Relaxed structures from a DFT study of the gas-phase abstraction Ru(EtCp)2 + H → Ru(cyclo[C(CH2CH2)CHCHCHCH])(EtCp) + H2

They can include metastable forms and fragments. Learned potentials proposed many of the starting structures.

The reactants' complex (14 C, 19 H and 1 Ru atoms, doublet), relaxed in ωB97X-D3(BJ):
34
pbc="F F F"
Ru -1.009 -0.149 0.44
C 2.024 -1.619 -1.408
H 2.064 -1.359 -0.339
H 3.022 -1.459 -1.844
H 1.801 -2.695 -1.481
C 0.97 -0.781 -2.129
H 0.908 -1.1 -3.185
H 1.279 0.276 -2.148
C -0.403 -0.87 -1.517
C -1.455 0.094 -1.664
H -1.38 1.035 -2.21
C -2.621 -0.396 -0.992
H -3.584 0.108 -0.929
C -2.296 -1.667 -0.423
H -2.967 -2.304 0.152
C -0.932 -1.959 -0.747
H -0.391 -2.859 -0.459
C 1.369 2.75 -0.406
H 0.685 2.321 -1.155
H 0.878 3.637 0.023
H 2.28 3.092 -0.921
C 1.703 1.721 0.672
H 2.298 0.902 0.238
H 2.343 2.19 1.441
C 0.494 1.13 1.348
C 0.446 -0.125 2.043
H 1.274 -0.827 2.137
C -0.862 -0.288 2.601
H -1.207 -1.137 3.19
C -1.633 0.865 2.253
H -2.671 1.05 2.529
C -0.799 1.737 1.484
H -1.098 2.701 1.075
H -0.53 -4.013 2.334
